Relaxed surfaces of Sr3CrN3 (P63/m)

Miller indices refer to the conventional cell with roughly a = 7.8 Å, c = 5.2 Å. A slab's termination, or an adsorbate's site, needn't be the most stable one. Unless it was free, the lattice is the bulk crystal's, which may come from another functional.

A (10-11) slab with Sr4 beyond the crystal's formula (6 Cr, 18 N and 22 Sr atoms), relaxed in r2SCAN:
46
Lattice="7.7867 0 0 3.8934 8.5223 0 0 0 29.1456" pbc="T T F"
Sr 5.545 1.411 7.715
Sr 6.064 5.246 8.347
Sr 1.627 0.76 8.507
Sr 2.496 4.403 9.019
N 6.981 0.066 9.316
N 4.859 3.293 9.788
N 5.56 7.147 10.102
Cr 3.843 7.281 10.136
Sr 8.481 7.457 10.209
N 2.169 2.278 10.594
Cr 3.887 2.192 10.72
Sr 7.042 2.104 10.904
N 2.889 6.139 10.988
N 4.612 1.017 11.731
Sr 5.31 5.088 11.854
Sr 2.136 0.117 12.397
Sr 9.503 4.115 12.583
Sr 10.254 7.605 13.233
N 7.02 3.246 13.285
N 4.835 6.515 14.048
Sr 4.617 2.122 14.14
Cr 7.785 2.031 14.222
N 1.709 1.933 14.274
Cr 3.895 5.378 14.923
N 9.971 5.477 14.872
Sr 7.063 5.287 15.005
N 6.846 0.894 15.098
N 4.66 4.163 15.861
Sr 5.32 8.327 15.912
Sr 2.177 3.294 16.563
Sr 9.545 7.292 16.749
Sr 6.37 2.321 17.292
N 7.068 6.393 17.415
N 1.005 1.271 18.158
Sr 4.638 5.306 18.241
Cr 7.793 5.218 18.426
N 9.511 5.132 18.552
Sr 7.092 8.475 18.936
Cr 7.837 0.129 19.01
N 6.121 0.263 19.044
N 6.821 4.117 19.357
N 4.699 7.343 19.829
Sr 1.398 3.006 20.126
Sr 10.054 6.65 20.639
Sr 5.616 2.164 20.799
Sr 6.135 5.999 21.431

A (10-11) slab with Sr6 beyond the crystal's formula (12 Cr, 36 N and 42 Sr atoms), relaxed in r2SCAN:
90
Lattice="9.3696 0 0 2.8983 14.1653 0 0 0 29.1456" pbc="T T F"
Sr 6.501 9.699 7.71
Sr 3.972 3.781 8.431
Sr 10.218 10.748 8.361
Sr 7.531 5.909 8.487
Sr 4.246 13.017 8.49
Sr 7.985 13.656 9.012
Sr 1.844 6.72 9.143
N 5.899 7.833 9.296
N 9.128 0.595 9.419
N 7.908 11.056 9.771
Sr 7.301 2.374 9.946
N 1.921 4.199 9.993
N 5.604 5.008 10.069
Cr 5.028 6.625 10.144
N 11.707 11.949 10.13
Sr 3.857 9.56 10.236
Cr 11.119 13.572 10.187
N 5.89 13.117 10.548
N 9.099 6.085 10.616
Cr 6.52 11.518 10.705
Sr 1.588 1.626 10.79
Cr 9.782 4.518 10.764
Sr 7.746 8.597 10.917
N 3.618 7.034 11.037
N 9.661 14.032 10.973
N 8.972 3.307 11.673
N 5.755 10.392 11.739
Sr 3.66 4.386 11.904
Sr 9.725 11.387 11.879
Sr 7.129 5.138 12.377
Sr 3.91 12.284 12.382
Sr 4.466 0.161 12.536
Sr 10.604 7.224 12.647
Sr 7.926 0.931 13.186
N 2.648 2.059 13.236
Sr 4.716 7.979 13.271
N 8.777 9.114 13.305
N 10.828 12.477 14.035
Sr 10 3.777 14.112
N 4.699 5.38 14.11
Sr 6.747 10.84 14.126
Cr 1.848 0.857 14.161
Cr 7.982 7.914 14.24
N 5.374 13.429 14.235
N 8.601 6.314 14.293
N 5.89 0.306 14.852
N 2.646 7.356 14.911
Cr 9.407 12.871 14.905
N 0.423 1.24 15.035
Sr 4.491 2.844 15.034
Cr 3.274 5.763 14.985
Sr 10.642 9.946 15.02
N 6.561 8.309 15.11
N 8.612 11.672 15.84
N 2.474 4.561 15.91
Sr 3.304 12.806 15.874
Sr 6.566 5.689 15.959
Sr 6.786 13.561 16.499
Sr 10.025 6.459 16.61
Sr 7.362 1.482 16.768
Sr 4.111 8.502 16.764
Sr 1.462 2.235 17.241
Sr 7.665 9.398 17.266
N 2.265 10.394 17.407
N 5.519 3.313 17.473
N 4.402 13.752 18.108
N 7.729 6.754 18.173
Sr 9.643 12.188 18.228
Cr 4.709 2.102 18.382
Sr 3.534 4.995 18.356
Cr 10.869 9.267 18.44
N 5.392 0.535 18.53
N 2.13 7.669 18.598
Sr 4.163 11.225 18.91
Cr 6.27 7.214 18.958
N 5.682 8.836 19.016
Cr 2.992 14.161 19.002
N 8.887 1.612 19.076
N 3.2 2.421 19.153
Sr 7.191 4.247 19.2
N 9.481 9.729 19.374
N 5.363 6.026 19.726
N 11.49 12.952 19.85
Sr 6.176 14.065 20.003
Sr 9.405 7.13 20.134
Sr 6.96 0.711 20.659
Sr 1.15 2.839 20.715
Sr 3.774 7.768 20.655
Sr 7.172 10.037 20.785
Sr 10.889 11.086 21.435

A (10-11) slab with Sr10 beyond the crystal's formula (12 Cr, 36 N and 46 Sr atoms), relaxed in r2SCAN:
94
Lattice="9.3696 0 0 2.8983 14.1653 0 0 0 31.0118" pbc="T T F"
Sr 7.592 0.52 7.645
Sr 0.761 2.872 8.691
Sr 6.518 9.716 8.654
Sr 4.285 3.757 9.204
Sr 10.16 10.86 9.281
Sr 7.577 5.94 9.424
Sr 4.274 12.973 9.404
N 8.935 0.743 9.95
Sr 1.87 6.623 9.951
Sr 7.839 13.746 10.082
N 5.901 7.84 10.24
N 1.798 4.034 10.744
N 7.882 11.106 10.76
N 5.647 4.989 11.016
N 11.725 12.112 11.013
Cr 11.095 13.715 10.982
Sr 7.111 2.497 11.086
Cr 5.044 6.606 11.064
Sr 3.848 9.538 11.132
N 9.145 6.064 11.547
N 5.806 13.101 11.581
Cr 9.775 4.468 11.679
Cr 6.475 11.512 11.695
Sr 1.549 1.518 11.847
Sr 7.763 8.629 11.847
N 3.599 6.992 11.904
N 9.712 14.11 11.914
N 8.985 3.295 12.653
N 5.721 10.353 12.698
Sr 3.632 4.34 12.755
Sr 9.74 11.476 12.775
Sr 7.146 5.179 13.337
Sr 3.863 12.263 13.333
Sr 10.618 7.235 13.516
Sr 4.426 0.146 13.552
Sr 7.917 0.933 14.157
N 2.612 2.038 14.21
Sr 4.731 7.994 14.158
N 8.778 9.124 14.223
N 4.719 5.378 14.97
N 10.816 12.485 14.969
Sr 9.999 3.768 15.069
Sr 6.746 10.838 15.088
Cr 1.819 0.847 15.16
N 8.625 6.327 15.208
Cr 7.996 7.922 15.16
N 5.34 13.416 15.221
N 5.866 0.294 15.804
N 2.68 7.37 15.791
Sr 4.492 2.852 15.943
Cr 3.303 5.774 15.852
Sr 10.643 9.947 15.924
Cr 9.394 12.864 15.852
N 0.403 1.242 16.042
N 6.573 8.301 16.042
N 2.51 4.583 16.802
N 8.612 11.661 16.789
Sr 6.574 5.687 16.855
Sr 3.289 12.791 16.854
Sr 10.066 6.475 17.459
Sr 6.772 13.55 17.496
Sr 7.346 1.442 17.675
Sr 4.157 8.522 17.679
Sr 7.649 9.31 18.237
Sr 1.49 2.28 18.257
N 2.299 10.432 18.314
N 5.507 3.325 18.359
N 7.677 6.675 19.098
N 4.421 13.794 19.107
Sr 3.573 5.102 19.164
Sr 9.627 12.157 19.165
Cr 4.716 2.153 19.333
Cr 10.914 9.274 19.316
N 2.215 7.685 19.431
N 5.347 0.556 19.465
Cr 0.078 0.014 19.948
Sr 7.38 4.123 19.926
Sr 4.172 11.247 19.88
N 8.844 1.631 19.996
Cr 6.295 7.07 20.03
N 5.664 8.673 19.998
N 3.323 2.586 20.268
N 9.507 9.679 20.252
N 11.488 12.945 20.772
Sr 9.551 7.04 20.93
N 5.556 5.877 21.062
Sr 6.15 14.163 21.06
Sr 6.915 0.68 21.588
Sr 3.746 7.813 21.608
Sr 7.229 9.926 21.731
Sr 0.836 2.864 21.808
Sr 4.361 3.748 22.321
Sr 10.872 11.07 22.358
Sr 6.899 6.1 23.366

A (10-11) slab with Sr2 beyond the crystal's formula (6 Cr, 18 N and 20 Sr atoms), relaxed in r2SCAN:
44
Lattice="7.7867 0 0 3.8934 8.5223 0 0 0 29.1456" pbc="T T F"
Sr 5.715 1.896 7.857
Sr 1.685 0.785 8.574
Sr 2.76 4.388 9.033
N 6.958 0.14 9.269
N 4.873 3.138 9.9
Sr 8.417 7.426 10.072
Cr 3.811 7.391 10.151
N 5.514 7.38 10.279
N 2.18 2.277 10.682
Cr 3.883 2.109 10.833
N 2.872 6.141 10.88
Sr 7.056 2.039 11.007
Sr 5.371 5.131 11.657
N 4.604 0.9 11.81
Sr 2.138 0.074 12.488
Sr 9.529 4.096 12.592
Sr 10.241 7.612 13.18
N 7.042 3.228 13.303
N 4.857 6.51 14.002
Sr 4.636 2.147 14.174
N 1.704 1.923 14.341
Cr 7.782 2.028 14.278
N 9.976 5.487 14.804
Cr 3.898 5.382 14.868
Sr 7.044 5.262 14.971
N 6.823 0.899 15.143
N 4.638 4.182 15.842
Sr 5.332 8.32 15.965
Sr 2.151 3.313 16.554
Sr 9.542 7.335 16.658
N 7.077 6.51 17.336
Sr 6.31 2.279 17.488
Sr 4.624 5.37 18.139
N 1.021 1.268 18.266
Cr 7.797 5.3 18.313
N 9.5 5.133 18.464
N 6.166 0.03 18.866
Cr 0.083 0.018 18.995
Sr 7.157 8.506 19.073
N 6.807 4.271 19.246
N 4.722 7.27 19.877
Sr 8.92 3.022 20.113
Sr 9.995 6.625 20.572
Sr 5.965 5.514 21.289

A (10-11) slab with Sr2 beyond the crystal's formula (6 Cr, 18 N and 20 Sr atoms), relaxed in r2SCAN:
44
Lattice="7.7867 0 0 3.8934 8.5223 0 0 0 27.9657" pbc="T T F"
Sr 1.604 0.766 7.877
Sr 6.081 5.148 7.865
Sr 2.512 4.469 8.548
N 7.157 0.051 8.801
Sr 8.661 7.665 9.347
N 4.814 3.47 9.409
N 5.671 7.116 9.497
Cr 3.956 7.271 9.6
N 2.168 2.283 9.988
Sr 7.009 2.109 10.221
Cr 3.874 2.248 10.172
N 2.92 6.173 10.432
N 4.624 1.013 11.098
Sr 5.363 5.117 11.338
Sr 2.179 0.107 11.776
Sr 9.51 4.135 12.016
Sr 10.246 7.598 12.628
N 7.035 3.264 12.672
Sr 4.622 2.141 13.506
N 4.843 6.508 13.505
Cr 7.791 2.028 13.593
N 1.715 1.934 13.669
N 9.965 5.476 14.297
Cr 3.889 5.382 14.373
N 6.837 0.902 14.461
Sr 7.058 5.269 14.459
N 4.645 4.146 15.294
Sr 5.327 8.333 15.338
Sr 2.17 3.275 15.949
Sr 9.501 7.302 16.19
Sr 6.317 2.293 16.628
N 7.056 6.397 16.868
N 0.973 1.237 17.534
Sr 4.671 5.3 17.745
Cr 7.806 5.162 17.794
N 9.513 5.126 17.977
Cr 7.724 0.139 18.366
N 6.009 0.293 18.468
N 6.866 3.94 18.556
Sr 6.913 8.267 18.618
N 4.523 7.359 19.165
Sr 1.382 2.941 19.418
Sr 5.599 2.261 20.101
Sr 10.076 6.643 20.089

A (10-11) slab with Sr2 beyond the crystal's formula (12 Cr, 36 N and 38 Sr atoms), relaxed in r2SCAN:
86
Lattice="9.3696 0 0 2.8983 14.1653 0 0 0 29.1456" pbc="T T F"
Sr 6.989 9.726 7.84
Sr 7.56 5.897 8.64
Sr 4.257 13.007 8.561
Sr 8.122 13.372 9.009
Sr 1.989 6.303 9.059
N 5.913 7.888 9.25
N 9.075 0.658 9.367
N 7.78 10.971 9.898
Sr 7.143 2.392 10.026
Sr 3.749 9.617 10.076
N 1.764 4.131 10.196
Cr 5.068 6.712 10.172
Cr 11.171 13.629 10.229
N 5.768 5.162 10.291
N 2.516 12.066 10.288
N 5.888 13.105 10.584
N 9.071 6.106 10.705
Sr 1.536 1.65 10.779
Cr 6.426 11.489 10.798
Cr 9.648 4.499 10.895
N 3.556 7.067 10.923
Sr 7.673 8.572 11.015
N 9.647 14.007 10.952
Sr 3.721 4.33 11.741
Sr 9.771 11.344 11.732
N 8.822 3.275 11.781
N 5.617 10.366 11.806
Sr 4.449 0.119 12.53
Sr 7.076 5.16 12.502
Sr 3.862 12.274 12.456
Sr 10.596 7.19 12.625
Sr 7.956 0.914 13.171
N 2.627 2.025 13.229
Sr 4.689 8.016 13.208
N 8.775 9.105 13.299
N 10.846 12.434 14.03
Sr 10.036 3.772 14.139
N 4.693 5.359 14.058
Sr 6.768 10.853 14.147
Cr 1.848 0.855 14.21
Cr 7.982 7.939 14.279
N 5.366 13.425 14.297
N 8.59 6.342 14.36
N 5.902 0.278 14.785
N 2.654 7.36 14.848
Cr 3.274 5.766 14.935
Cr 9.408 12.846 14.866
Sr 4.455 2.848 15.007
Sr 10.622 9.932 14.998
N 0.428 1.261 15.088
N 6.544 8.351 15.115
N 8.614 11.681 15.846
N 2.494 4.595 15.917
Sr 3.331 12.769 15.938
Sr 6.535 5.706 15.974
Sr 6.794 13.596 16.521
Sr 7.415 1.46 16.644
Sr 10.042 6.501 16.615
Sr 4.158 8.511 16.69
N 2.403 10.42 17.339
Sr 1.401 2.29 17.405
N 5.67 3.345 17.365
Sr 7.618 9.441 17.414
Sr 9.717 12.214 18.131
N 7.742 6.779 18.193
N 4.464 13.719 18.223
Cr 4.843 2.121 18.251
Cr 10.964 9.297 18.348
N 5.42 0.515 18.44
Sr 3.586 4.97 18.367
N 2.132 7.68 18.562
N 8.723 1.458 18.854
N 3.358 2.489 18.95
Cr 6.219 7.157 18.916
N 5.504 8.72 18.858
Cr 2.952 14.074 18.974
Sr 7.348 4.228 19.12
Sr 4.271 11.169 19.069
N 9.609 9.814 19.248
N 5.416 5.962 19.778
N 11.477 12.897 19.896
Sr 3.133 0.318 20.087
Sr 9.268 7.414 20.137
Sr 6.931 0.723 20.505
Sr 3.763 7.779 20.585
Sr 10.401 11.06 21.306

A (10-11) slab with Sr8 beyond the crystal's formula (12 Cr, 36 N and 44 Sr atoms), relaxed in r2SCAN:
92
Lattice="7.7867 0 0 0 17.0447 0 0 0 31.0118" pbc="T T F"
Sr 6.086 0.053 7.986
Sr 1.67 9.964 8.64
Sr 2.22 13.792 9.238
Sr 6.006 5.084 9.327
Sr 5.534 9.259 9.413
Sr 1.824 0.746 9.461
Sr 6.42 12.929 9.927
Sr 2.468 4.437 10.037
N 7.086 -0.001 10.171
N 3.099 8.595 10.222
N 0.989 11.799 10.684
N 4.776 3.455 10.937
N 5.555 7.142 11.017
N 1.755 15.656 11.047
Cr 0.035 15.777 11.048
Cr 3.839 7.293 11.06
Sr 0.677 7.467 11.119
Sr 4.628 15.976 11.186
N 2.14 2.273 11.536
N 6.081 10.792 11.505
Cr 0.011 10.714 11.63
Sr 6.977 2.077 11.703
Cr 3.85 2.242 11.728
Sr 3.169 10.621 11.822
N 2.864 6.185 11.934
N 6.852 14.666 11.924
N 4.606 1.002 12.647
N 0.729 9.546 12.654
Sr 5.313 5.126 12.83
Sr 1.466 13.598 12.786
Sr 2.133 0.114 13.342
Sr 6.034 8.655 13.313
Sr 1.682 4.114 13.538
Sr 5.64 12.642 13.51
N 7.004 3.237 14.197
Sr 2.454 7.601 14.17
N 3.145 11.776 14.203
Sr 6.389 16.124 14.161
N 4.817 6.517 15.016
N 0.968 15.037 14.981
Cr 7.761 2.024 15.142
Sr 4.603 2.128 15.062
Cr 3.911 10.554 15.13
Sr 0.74 10.658 15.058
N 1.684 1.93 15.212
N 5.623 10.464 15.191
N 2.163 5.468 15.821
N 6.103 14.002 15.8
Cr 3.876 5.378 15.882
Sr 3.184 13.804 15.949
Cr 0.026 13.908 15.869
N 6.819 0.895 16.03
Sr 7.047 5.274 15.954
N 2.97 9.415 15.996
N 4.642 4.156 16.809
Sr 5.332 8.331 16.842
N 0.783 12.695 16.815
Sr 1.398 16.853 16.851
Sr 2.147 3.29 17.502
Sr 6.104 11.818 17.474
Sr 1.753 7.277 17.699
Sr 5.654 15.818 17.67
Sr 6.321 2.334 18.225
Sr 2.473 10.806 18.182
N 7.058 6.386 18.358
N 3.181 14.929 18.365
N 0.935 1.266 19.088
N 4.922 9.747 19.078
Sr 4.617 5.311 19.19
Cr 3.937 13.69 19.284
Sr 0.81 13.855 19.309
Cr 7.776 5.218 19.382
N 1.705 5.14 19.506
N 5.647 13.659 19.476
Sr 3.159 17 19.826
Sr 7.11 8.465 19.893
Cr 7.752 0.155 19.963
N 6.032 0.276 19.965
Cr 3.948 8.639 19.952
N 2.232 8.79 19.995
N 3.011 12.477 20.075
N 6.798 4.133 20.328
N 4.688 7.337 20.79
N 0.701 15.933 20.841
Sr 5.319 11.495 20.975
Sr 1.366 3.002 21.085
Sr 2.253 6.673 21.599
Sr 5.963 15.186 21.551
Sr 1.78 10.848 21.685
Sr 5.566 2.14 21.774
Sr 6.116 5.968 22.372
Sr 1.701 15.879 23.026

A (10-11) slab with Sr2 beyond the crystal's formula (12 Cr, 36 N and 38 Sr atoms), relaxed in r2SCAN:
86
Lattice="9.3696 0 0 2.8983 14.1653 0 0 0 27.9657" pbc="T T F"
Sr 10.055 10.733 7.866
Sr 4.187 13.026 7.889
Sr 7.599 5.983 8.034
Sr 2.097 6.288 8.481
Sr 7.956 13.702 8.51
N 9.059 0.645 8.77
N 5.951 7.706 8.796
Sr 4.083 9.418 9.339
N 8.024 11.208 9.416
N 11.656 11.997 9.45
Sr 7.142 2.478 9.457
N 1.798 4.115 9.611
Cr 11.08 13.63 9.57
N 5.844 4.965 9.698
Cr 5.132 6.524 9.663
N 5.818 13.107 9.932
N 9.131 6.126 10.066
Sr 1.521 1.642 10.167
Cr 6.514 11.552 10.163
Cr 9.681 4.511 10.278
Sr 7.733 8.664 10.28
N 3.632 6.942 10.412
N 9.652 14.101 10.41
N 5.715 10.372 11.115
N 8.847 3.296 11.174
Sr 3.733 4.247 11.199
Sr 9.755 11.436 11.33
Sr 3.864 12.237 11.747
Sr 7.122 5.177 11.911
Sr 4.427 0.121 12
Sr 10.644 7.225 11.987
Sr 7.928 0.928 12.598
N 2.636 2.023 12.64
Sr 4.712 7.988 12.634
N 8.8 9.127 12.676
Sr 10.045 3.777 13.516
N 4.709 5.353 13.5
Sr 6.745 10.852 13.519
N 10.82 12.46 13.49
Cr 1.823 0.844 13.588
Cr 8.012 7.938 13.632
N 8.646 6.354 13.734
N 5.324 13.404 13.659
N 5.845 0.267 14.232
N 2.696 7.382 14.307
Cr 9.378 12.847 14.333
Sr 4.447 2.843 14.45
Cr 3.299 5.776 14.378
Sr 10.645 9.933 14.447
N 0.413 1.267 14.466
N 6.57 8.325 14.475
N 2.486 4.597 15.325
N 8.59 11.659 15.29
Sr 3.308 12.798 15.332
Sr 6.563 5.692 15.367
Sr 10.064 6.499 15.965
Sr 6.745 13.561 15.978
Sr 7.369 1.444 16.055
Sr 4.156 8.549 16.219
Sr 7.634 9.349 16.635
Sr 1.389 2.373 16.767
N 5.645 3.324 16.791
N 2.305 10.413 16.851
N 7.737 6.685 17.556
N 4.388 13.843 17.553
Cr 4.811 2.109 17.688
Sr 9.656 12.122 17.686
Sr 3.601 4.978 17.799
Cr 10.876 9.234 17.803
N 5.36 0.494 17.899
N 2.202 7.679 18.034
Cr 9.36 0.096 18.302
N 8.647 1.656 18.268
N 3.324 2.505 18.355
Cr 6.31 7.156 18.396
Sr 7.349 4.143 18.508
N 5.733 8.789 18.516
N 9.365 9.578 18.55
Sr 3.937 11.367 18.626
N 5.433 5.976 19.196
N 11.439 13.079 19.17
Sr 3.024 0.332 19.485
Sr 9.434 7.083 19.455
Sr 6.892 0.638 19.932
Sr 3.833 7.76 20.077
Sr 7.335 10.052 20.1

A (10-11) slab with Sr10 beyond the crystal's formula (12 Cr, 36 N and 46 Sr atoms), relaxed in r2SCAN:
94
Lattice="9.3696 0 0 2.8983 14.1653 0 0 0 31.0118" pbc="T T F"
Sr 7.677 0.446 7.661
Sr 5.398 8.651 7.943
Sr 0.818 2.808 8.686
Sr 4.336 3.782 9.148
Sr 9.944 10.817 9.284
Sr 7.597 5.877 9.442
Sr 4.326 12.824 9.399
N 9 0.678 9.924
Sr 1.875 6.594 9.931
N 5.821 7.778 10.148
Sr 7.874 13.794 10.158
N 1.807 3.994 10.724
N 5.643 4.968 11.03
Cr 5.012 6.574 11.046
N 7.983 11.267 10.989
N 11.762 12.057 11.011
Cr 11.157 13.672 10.975
Sr 7.152 2.462 11.084
Sr 3.805 9.563 11.151
N 9.141 6.015 11.517
N 5.793 13.154 11.61
Cr 9.789 4.43 11.664
Sr 7.665 8.716 11.718
Sr 1.583 1.472 11.84
Cr 6.49 11.589 11.775
N 3.582 6.971 11.901
N 9.801 14.11 11.927
N 9.004 3.266 12.651
Sr 3.635 4.307 12.747
N 5.684 10.375 12.68
Sr 9.786 11.469 12.813
Sr 7.152 5.174 13.311
Sr 3.861 12.271 13.361
Sr 10.583 7.24 13.472
Sr 4.45 0.141 13.613
Sr 4.712 7.99 14.131
Sr 7.934 0.925 14.179
N 2.626 2.029 14.219
N 8.756 9.13 14.178
N 4.705 5.37 14.954
N 10.838 12.482 15.016
Sr 10.004 3.759 15.056
Cr 7.969 7.924 15.105
Sr 6.761 10.853 15.081
Cr 1.833 0.848 15.18
N 8.609 6.332 15.17
N 5.358 13.42 15.254
N 5.883 0.288 15.842
Cr 3.289 5.773 15.832
N 2.662 7.366 15.758
Sr 10.629 9.933 15.931
Cr 9.42 12.861 15.907
Sr 4.487 2.861 15.956
N 6.552 8.303 15.996
N 0.416 1.25 16.058
N 2.496 4.591 16.793
Sr 6.557 5.696 16.833
N 8.634 11.656 16.834
Sr 3.308 12.795 16.881
Sr 10.041 6.479 17.399
Sr 6.807 13.545 17.54
Sr 7.339 1.447 17.701
Sr 4.16 8.515 17.651
Sr 7.604 9.316 18.199
Sr 1.487 2.313 18.265
N 2.336 10.411 18.332
N 5.487 3.354 18.361
N 7.588 6.675 19.084
N 4.438 13.815 19.111
Sr 3.539 5.148 19.172
Cr 10.9 9.197 19.237
Cr 4.702 2.19 19.347
Sr 9.724 12.069 19.294
N 2.227 7.631 19.402
N 5.35 0.605 19.494
Sr 7.339 4.158 19.927
Sr 4.215 11.223 19.861
Cr 0.11 0.046 19.966
N 8.848 1.652 19.982
Cr 6.233 7.113 20.037
N 5.628 8.729 20.001
N 9.406 9.519 20.023
N 3.314 2.626 20.288
Sr 9.516 6.992 20.854
N 11.568 13.008 20.864
Sr 3.246 0.027 21.081
N 5.491 5.942 21.088
Sr 6.895 0.743 21.57
Sr 3.694 7.961 21.612
Sr 7.445 9.969 21.728
Sr 0.786 2.839 21.864
Sr 4.304 3.812 22.326
Sr 2.622 12.135 23.069
Sr 6.814 6.174 23.35

A (10-11) slab (6 Cr, 18 N and 18 Sr atoms), relaxed in r2SCAN:
42
Lattice="7.7867 0 0 3.8934 8.5223 0 0 0 27.5747" pbc="T T F"
Sr 1.583 0.773 7.836
Sr 3.013 4.47 8.245
N 7.058 0.014 8.568
Sr 8.54 7.485 9.225
N 4.809 3.312 9.436
Cr 3.901 7.323 9.46
N 5.621 7.331 9.504
N 2.124 2.275 9.815
Sr 6.942 2.07 10.014
Cr 3.819 2.114 10.074
N 2.906 6.12 10.205
N 4.56 0.856 10.988
Sr 5.44 5.145 11.019
Sr 2.118 0.085 11.686
Sr 9.541 4.099 11.77
N 7.047 3.254 12.448
Sr 10.247 7.605 12.413
Sr 4.62 2.169 13.319
N 4.88 6.492 13.297
Cr 7.775 2.046 13.43
N 1.693 1.941 13.536
N 9.987 5.469 14.039
Cr 3.905 5.363 14.145
N 6.8 0.917 14.278
Sr 7.06 5.241 14.256
N 4.633 4.156 15.127
Sr 5.327 8.327 15.161
Sr 2.139 3.31 15.805
Sr 9.562 7.324 15.889
Sr 6.24 2.265 16.556
N 7.12 6.553 16.587
N 0.987 1.289 17.37
Cr 7.861 5.295 17.501
Sr 4.738 5.34 17.56
N 9.556 5.135 17.76
N 6.059 0.078 18.071
Cr 7.779 0.087 18.115
N 6.871 4.097 18.139
Sr 7.034 8.447 18.35
N 4.622 7.396 19.007
Sr 8.667 2.94 19.329
Sr 10.097 6.637 19.738
